Relaxed point defects in SrCu2O2 (I41/amd)

Each is one defect in a periodic cell, named by the atoms that it adds and removes. Nearby atoms may have rearranged, and its site needn't be the most stable one. Unless it was free, the lattice is the bulk crystal's, which may come from another functional.

One interstitial Sr atom (Cu20O20Sr11, charge +3, atomic moments summing to 1 μB), loosely relaxed in r2SCAN:
51
Lattice="0 0 9.7949 -8.1892 -2.7297 4.8974 2.7297 -8.1892 4.8974" pbc="T T T"
Sr -0.035 -1.333 1.246
Cu 1.283 -4.09 2.63
Sr -2.756 -1.309 3.683
O -0.035 -1.338 3.683
Cu -0.027 -5.363 4.766
Cu -5.483 -2.756 4.754
Cu -0.05 -2.723 4.881
O -5.482 -4.082 6.048
O -2.762 -6.801 6.143
O -0.084 -4.094 6.108
Sr -2.779 -4.023 6.189
O -2.786 -1.306 6.171
Cu -0.837 -6.782 6.548
Cu -1.408 -1.333 7.389
Cu 1.382 -6.779 7.534
Cu -4.051 -1.356 7.515
O -5.294 -6.818 8.456
O -0.232 -6.768 8.455
Sr -2.756 -6.798 8.587
Sr -5.516 -4.095 8.581
Sr -0.071 -4.055 8.598
O -0.036 -1.333 8.604
O -2.746 -9.33 8.728
O -2.789 -4.268 8.732
Cu -2.786 -2.657 9.661
Cu 2.697 -8.146 9.783
Cu -2.758 -8.736 10.639
Cu -2.765 -4.879 10.64
O -2.783 -1.324 10.947
Sr -5.543 -6.815 11.008
O -2.762 -6.808 11.034
Sr 0.003 -6.785 10.997
O -5.478 -9.519 11.141
O -5.475 -4.122 11.072
O -0.052 -4.091 11.139
Cu -6.839 -4.075 12.306
Cu -4.165 -9.554 12.426
Cu -4.2 -4.059 12.407
Cu -1.368 -4.045 12.421
O -5.601 -6.819 13.402
O 0.068 -6.781 13.399
Sr -2.77 -6.807 13.486
O -2.737 -9.623 13.579
O -2.79 -3.952 13.579
Cu -5.51 -8.237 14.564
Cu -0.019 -8.198 14.564
Cu -5.525 -5.396 14.561
O -5.456 -9.505 15.908
Sr -2.748 -9.569 15.978
Cu -4.688 -6.795 16.332
Sr -5.478 -9.557 18.401

One interstitial Sr atom (Cu20O20Sr11, charge +1, atomic moments summing to 0.7 μB), relaxed in r2SCAN:
51
Lattice="0 0 9.7949 -8.1892 -2.7297 4.8974 2.7297 -8.1892 4.8974" pbc="T T T"
Sr -0.037 -1.338 1.247
Cu 1.3 -4.094 2.655
Sr -2.757 -1.299 3.672
O -0.03 -1.339 3.669
Cu -5.477 -2.729 4.734
Cu -0.022 -5.353 4.773
Cu -0.05 -2.71 4.894
O -5.495 -4.052 6.039
O -2.765 -6.806 6.131
O -0.093 -4.077 6.125
Sr -2.787 -4.032 6.175
O -2.769 -1.298 6.156
Cu -0.84 -6.787 6.545
Cu -1.397 -1.33 7.385
Cu 1.354 -6.78 7.55
Cu -4.04 -1.362 7.51
O -5.289 -6.831 8.524
O -0.244 -6.752 8.522
Sr -2.768 -6.797 8.589
Sr -5.505 -4.111 8.576
Sr -0.081 -4.064 8.611
O -0.036 -1.332 8.621
O -2.723 -9.32 8.659
O -2.8 -4.276 8.66
Cu -2.785 -2.677 9.63
Cu 2.701 -8.157 9.791
Cu -2.754 -8.732 10.639
Cu -2.774 -4.875 10.642
O -2.774 -1.353 10.933
Sr -5.533 -6.819 11.01
O -2.767 -6.804 11.05
Sr 0.001 -6.778 11.007
O -5.507 -9.53 11.148
O -5.488 -4.127 11.062
O -0.025 -4.082 11.148
Cu -6.847 -4.077 12.302
Cu -4.171 -9.56 12.423
Cu -4.21 -4.054 12.413
Cu -1.361 -4.04 12.422
O -5.639 -6.822 13.391
O 0.11 -6.775 13.391
Sr -2.771 -6.809 13.488
O -2.733 -9.66 13.586
O -2.789 -3.914 13.59
Cu -5.516 -8.247 14.565
Cu -0.01 -8.203 14.56
Cu -5.534 -5.39 14.56
O -5.451 -9.519 15.921
Sr -2.745 -9.565 15.97
Cu -4.692 -6.799 16.332
Sr -5.458 -9.541 18.407
